Relaxed structures: W(110) on ZrO2(100) (polar orthorhombic hafnia structure)

The metal film is strained to fit the substrate, and the learned potential PET-MAD placed it. DFT then relaxed the substrate's upper half and the film's two nearest planes, with the rest of the film rigid.

The substrate's slab alone (48 O and 24 Zr atoms), relaxed in r2SCAN+rVV10:
72
Lattice="0 5.0843 0 -15.184 0 0 0 0 29.4245" pbc="T T F"
O -15.154 1.287 5.5
O -10.093 1.287 5.5
O -5.031 1.287 5.5
O -12.684 4.002 5.714
O -7.622 4.002 5.714
O -2.561 4.002 5.714
Zr -13.97 2.564 6.45
Zr -8.908 2.564 6.45
Zr -3.847 2.564 6.45
Zr -11.346 0.098 6.616
Zr -6.284 0.098 6.616
Zr -1.223 0.098 6.616
O -12.431 1.661 7.29
O -7.37 1.661 7.29
O -2.308 1.661 7.29
O -15.071 3.856 7.591
O -10.01 3.856 7.591
O -4.948 3.856 7.591
O -15.068 1.322 8.09
O -10.007 1.322 8.09
O -4.946 1.322 8.09
O -12.39 4.3 8.458
O -7.329 4.3 8.458
O -2.267 4.3 8.458
Zr -11.341 2.582 9.055
Zr -6.279 2.582 9.055
Zr -1.218 2.582 9.055
Zr -14.02 0.035 9.337
Zr -8.959 0.035 9.337
Zr -3.897 0.035 9.337
O -13.007 1.831 9.902
O -7.946 1.831 9.902
O -2.885 1.831 9.902
O -10.316 3.813 10.425
O -5.255 3.813 10.425
O -0.193 3.813 10.425
O -10.316 1.271 10.615
O -5.255 1.271 10.615
O -0.193 1.271 10.615
O -12.991 4.337 11.105
O -7.93 4.337 11.105
O -2.869 4.337 11.105
Zr -14.019 2.571 11.699
Zr -8.958 2.571 11.699
Zr -3.896 2.571 11.699
Zr -11.344 0.028 11.976
Zr -6.282 0.028 11.976
Zr -1.221 0.028 11.976
O -12.4 1.733 12.58
O -7.338 1.733 12.58
O -2.277 1.733 12.58
O -15.068 3.861 12.944
O -10.007 3.861 12.944
O -4.945 3.861 12.944
O -15.075 1.308 13.447
O -10.014 1.308 13.447
O -4.953 1.308 13.447
O -12.438 4.185 13.733
O -7.377 4.185 13.733
O -2.315 4.185 13.733
Zr -11.348 2.631 14.419
Zr -6.286 2.631 14.419
Zr -1.225 2.631 14.419
Zr -13.97 0.013 14.579
Zr -8.909 0.013 14.579
Zr -3.847 0.013 14.579
O -12.682 1.448 15.32
O -7.621 1.448 15.32
O -2.559 1.448 15.32
O -15.157 3.823 15.531
O -10.095 3.823 15.531
O -5.034 3.823 15.531

The strained film alone (44 W atoms), relaxed in r2SCAN+rVV10:
44
Lattice="0 5.0843 0 -15.184 0 0 0 0 29.4245" pbc="T T F"
W -0.649 0.004 17.686
W -13.072 0.466 17.686
W -10.311 0.928 17.686
W -7.55 1.39 17.686
W -4.79 1.852 17.686
W -2.029 2.315 17.686
W -14.452 2.777 17.686
W -11.691 3.239 17.686
W -8.931 3.701 17.686
W -6.17 4.163 17.686
W -3.409 4.626 17.686
W -8.236 0.003 19.855
W -5.476 0.465 19.855
W -2.715 0.927 19.855
W -15.138 1.389 19.855
W -12.377 1.852 19.855
W -9.617 2.314 19.855
W -6.856 2.776 19.855
W -4.095 3.238 19.855
W -1.334 3.7 19.855
W -13.758 4.163 19.855
W -10.997 4.625 19.855
W -0.646 0.003 22.093
W -13.069 0.465 22.093
W -10.308 0.927 22.093
W -7.547 1.39 22.093
W -4.787 1.852 22.093
W -2.026 2.314 22.093
W -14.449 2.776 22.093
W -11.688 3.238 22.093
W -8.928 3.701 22.093
W -6.167 4.163 22.093
W -3.406 4.625 22.093
W -8.238 0.003 24.329
W -5.477 0.465 24.329
W -2.716 0.927 24.329
W -15.139 1.39 24.329
W -12.379 1.852 24.329
W -9.618 2.314 24.329
W -6.857 2.776 24.329
W -4.096 3.238 24.329
W -1.336 3.701 24.329
W -13.759 4.163 24.329
W -10.998 4.625 24.329
